Relaxed structures: Fr2GeP2

The amount of Nb in Fr2GeP2 was varied, by putting it in place of one Ge atom in cells of 50 and 20 atoms. In each cell the atoms and the lattice relaxed.

Fr2GeP2 (Ibam), relaxed in SCAN (VASP):
{"group": "Ibam", "cell": {"a": 7.66, "b": 14.586, "c": 6.43}, "sites": [["Fr", "8j", 0.1684, 0.3516, 0.5], ["Ge", "4a", 0, 0, 0.25], ["P", "8j", 0.1536, 0.088, 0.5]]}

Fr2GeP2 (Ibam), relaxed in HSEsol (our DFT code):
{"group": "Ibam", "cell": {"a": 7.559, "b": 14.399, "c": 6.357}, "sites": [["Fr", "8j", 0.1698, 0.3521, 0.5], ["Ge", "4a", 0, 0, 0.25], ["P", "8j", 0.155, 0.0882, 0.5]]}

Nb substituting for Ge in Fr2GeP2 (Ibam), 10% Nb, spin-polarized, relaxed in HSE06 (our DFT code):
{"group": "C2", "cell": {"a": 20.773, "b": 14.635, "c": 15.018, "beta": 126.68}, "sites": [["Fr", "4c", 0.0207, 0.4981, 0.1552], ["Fr", "4c", 0.0209, 0.7027, 0.6532], ["Fr", "4c", 0.0788, 0.2045, 0.7456], ["Fr", "4c", 0.0825, 0.0004, 0.2557], ["Fr", "4c", 0.12, 0.9964, 0.5579], ["Fr", "4c", 0.1202, 0.2012, 0.0553], ["Fr", "4c", 0.181, 0.4961, 0.6468], ["Fr", "4c", 0.1877, 0.6991, 0.1502], ["Fr", "4c", 0.2169, 0.4966, 0.953], ["Fr", "4c", 0.2176, 0.705, 0.4531], ["Ge", "2b", 0, 0.3499, 0.5], ["Ge", "4c", 0.0991, 0.8501, 0.902], ["Ge", "4c", 0.1007, 0.3503, 0.4004], ["Ge", "4c", 0.1998, 0.8498, 0.802], ["Ge", "4c", 0.2003, 0.35, 0.2992], ["Nb", "2a", 0, 0.85, 0], ["P", "4c", 0.0097, 0.4373, 0.6398], ["P", "4c", 0.014, 0.7615, 0.1474], ["P", "4c", 0.0894, 0.9379, 0.7603], ["P", "4c", 0.0899, 0.2632, 0.2593], ["P", "4c", 0.1106, 0.2627, 0.5407], ["P", "4c", 0.1154, 0.9384, 0.0472], ["P", "4c", 0.189, 0.4363, 0.1575], ["P", "4c", 0.1896, 0.7628, 0.6607], ["P", "4c", 0.2108, 0.7623, 0.9428], ["P", "4c", 0.2108, 0.4376, 0.4401]]}

Nb substituting for Ge in Fr2GeP2 (Ibam), 10% Nb, spin-polarized, relaxed in PBEsol (our DFT code):
{"group": "C2", "cell": {"a": 20.533, "b": 14.423, "c": 14.803, "beta": 127.7}, "sites": [["Fr", "4c", 0.0191, 0.7017, 0.6506], ["Fr", "4c", 0.0193, 0.4987, 0.1529], ["Fr", "4c", 0.0801, 0.2032, 0.7471], ["Fr", "4c", 0.0835, 0.0023, 0.2574], ["Fr", "4c", 0.1184, 0.9973, 0.5551], ["Fr", "4c", 0.1187, 0.2005, 0.053], ["Fr", "4c", 0.1819, 0.4975, 0.6479], ["Fr", "4c", 0.1893, 0.6972, 0.1521], ["Fr", "4c", 0.2159, 0.4978, 0.9512], ["Fr", "4c", 0.2172, 0.7036, 0.4522], ["Ge", "2b", 0, 0.3501, 0.5], ["Ge", "4c", 0.0983, 0.8498, 0.9024], ["Ge", "4c", 0.1007, 0.3505, 0.4], ["Ge", "4c", 0.1991, 0.8497, 0.8025], ["Ge", "4c", 0.2006, 0.3501, 0.2988], ["Nb", "2a", 0, 0.8495, 0], ["P", "4c", 0.0119, 0.4396, 0.6434], ["P", "4c", 0.0175, 0.7594, 0.1505], ["P", "4c", 0.0862, 0.9403, 0.7564], ["P", "4c", 0.0878, 0.2616, 0.2554], ["P", "4c", 0.1129, 0.2609, 0.5438], ["P", "4c", 0.1169, 0.9399, 0.0516], ["P", "4c", 0.1867, 0.7611, 0.6575], ["P", "4c", 0.1871, 0.4378, 0.1533], ["P", "4c", 0.213, 0.7598, 0.947], ["P", "4c", 0.2132, 0.4399, 0.4429]]}

Nb substituting for Ge in Fr2GeP2 (Ibam), 10% Nb, spin-polarized, relaxed in r2SCAN (our DFT code):
{"group": "C2", "cell": {"a": 20.778, "b": 14.681, "c": 14.999, "beta": 127.23}, "sites": [["Fr", "4c", 0.0188, 0.4997, 0.1524], ["Fr", "4c", 0.019, 0.701, 0.6503], ["Fr", "4c", 0.0806, 0.2026, 0.748], ["Fr", "4c", 0.0835, 0.0022, 0.2571], ["Fr", "4c", 0.1182, 0.1995, 0.0525], ["Fr", "4c", 0.1182, 0.9981, 0.5549], ["Fr", "4c", 0.1826, 0.4982, 0.6491], ["Fr", "4c", 0.1889, 0.6972, 0.1521], ["Fr", "4c", 0.2151, 0.4985, 0.9506], ["Fr", "4c", 0.2164, 0.703, 0.451], ["Ge", "2b", 0, 0.35, 0.5], ["Ge", "4c", 0.0992, 0.8499, 0.902], ["Ge", "4c", 0.1006, 0.3504, 0.4002], ["Ge", "4c", 0.1998, 0.8497, 0.8021], ["Ge", "4c", 0.2001, 0.3501, 0.2992], ["Nb", "2a", 0, 0.8498, 0], ["P", "4c", 0.0105, 0.4372, 0.6411], ["P", "4c", 0.0148, 0.7615, 0.1485], ["P", "4c", 0.0887, 0.9377, 0.7588], ["P", "4c", 0.0889, 0.2635, 0.2579], ["P", "4c", 0.1114, 0.263, 0.5418], ["P", "4c", 0.1161, 0.938, 0.0484], ["P", "4c", 0.1882, 0.4357, 0.1563], ["P", "4c", 0.1889, 0.7634, 0.6595], ["P", "4c", 0.2116, 0.4376, 0.4412], ["P", "4c", 0.2119, 0.7624, 0.9439]]}

Nb substituting for Ge in Fr2GeP2 (Ibam), 25% Nb, spin-polarized, relaxed in HSE06 (our DFT code):
{"group": "C2", "cell": {"a": 10.13, "b": 14.626, "c": 10.136, "beta": 101.44}, "sites": [["Fr", "4c", 0.037, 0.225, 0.7026], ["Fr", "4c", 0.0418, 0.7273, 0.2144], ["Fr", "4c", 0.2048, 0.0275, 0.0357], ["Fr", "4c", 0.2119, 0.5203, 0.543], ["Ge", "2b", 0, 0.875, 0.5], ["Ge", "4c", 0.2481, 0.375, 0.2476], ["Nb", "2a", 0, 0.375, 0], ["P", "4c", 0.0466, 0.4635, 0.2067], ["P", "4c", 0.0492, 0.9624, 0.7009], ["P", "4c", 0.2007, 0.7873, 0.5502], ["P", "4c", 0.2072, 0.2868, 0.0459]]}

Nb substituting for Ge in Fr2GeP2 (Ibam), 25% Nb, spin-polarized, relaxed in PBEsol (our DFT code):
{"group": "C2", "cell": {"a": 9.905, "b": 14.417, "c": 9.913, "beta": 100.12}, "sites": [["Fr", "4c", 0.0379, 0.2237, 0.7005], ["Fr", "4c", 0.0432, 0.7258, 0.2129], ["Fr", "4c", 0.2023, 0.0285, 0.037], ["Fr", "4c", 0.2107, 0.5218, 0.5443], ["Ge", "2b", 0, 0.8749, 0.5], ["Ge", "4c", 0.2476, 0.375, 0.247], ["Nb", "2a", 0, 0.3752, 0], ["P", "4c", 0.0424, 0.4653, 0.2081], ["P", "4c", 0.0453, 0.9644, 0.7043], ["P", "4c", 0.2038, 0.785, 0.5468], ["P", "4c", 0.2088, 0.2854, 0.0412]]}

Nb substituting for Ge in Fr2GeP2 (Ibam), 25% Nb, spin-polarized, relaxed in r2SCAN (our DFT code):
{"group": "C2", "cell": {"a": 10.079, "b": 14.676, "c": 10.085, "beta": 100.68}, "sites": [["Fr", "4c", 0.0385, 0.2234, 0.7013], ["Fr", "4c", 0.0439, 0.7254, 0.2122], ["Fr", "4c", 0.2033, 0.0289, 0.0373], ["Fr", "4c", 0.21, 0.5222, 0.5451], ["Ge", "2b", 0, 0.8749, 0.5], ["Ge", "4c", 0.2483, 0.375, 0.2478], ["Nb", "2a", 0, 0.3751, 0], ["P", "4c", 0.0457, 0.4633, 0.2074], ["P", "4c", 0.0476, 0.9622, 0.7019], ["P", "4c", 0.2016, 0.7874, 0.5487], ["P", "4c", 0.208, 0.2872, 0.0447]]}

Nb substituting for Ge in Fr2GeP2 (Ibam), 25% Nb, spin-polarized, relaxed in SCAN (VASP):
{"group": "C2", "cell": {"a": 10.033, "b": 14.602, "c": 10.046, "beta": 100.31}, "sites": [["Fr", "4c", 0.0386, 0.2233, 0.7008], ["Fr", "4c", 0.0451, 0.7253, 0.212], ["Fr", "4c", 0.2026, 0.0293, 0.0376], ["Fr", "4c", 0.209, 0.5221, 0.5456], ["Ge", "2b", 0, 0.8752, 0.5], ["Ge", "4c", 0.2493, 0.3752, 0.247], ["Nb", "2a", 0, 0.3743, 0], ["P", "4c", 0.0447, 0.4635, 0.2076], ["P", "4c", 0.0453, 0.9628, 0.7029], ["P", "4c", 0.202, 0.7871, 0.5488], ["P", "4c", 0.2096, 0.2866, 0.0429]]}

Nb substituting for Ge in Fr2GeP2 (Ibam), 25% Nb, spin-polarized, relaxed in HSEsol (our DFT code):
{"group": "C2", "cell": {"a": 9.918, "b": 14.411, "c": 9.923, "beta": 100.45}, "sites": [["Fr", "4c", 0.0384, 0.2237, 0.701], ["Fr", "4c", 0.0438, 0.7259, 0.2128], ["Fr", "4c", 0.203, 0.0286, 0.0373], ["Fr", "4c", 0.2106, 0.5218, 0.545], ["Ge", "2b", 0, 0.8749, 0.5], ["Ge", "4c", 0.2477, 0.375, 0.2473], ["Nb", "2a", 0, 0.3751, 0], ["P", "4c", 0.0447, 0.4646, 0.2087], ["P", "4c", 0.0473, 0.963, 0.7031], ["P", "4c", 0.2029, 0.7865, 0.5484], ["P", "4c", 0.2093, 0.286, 0.0437]]}
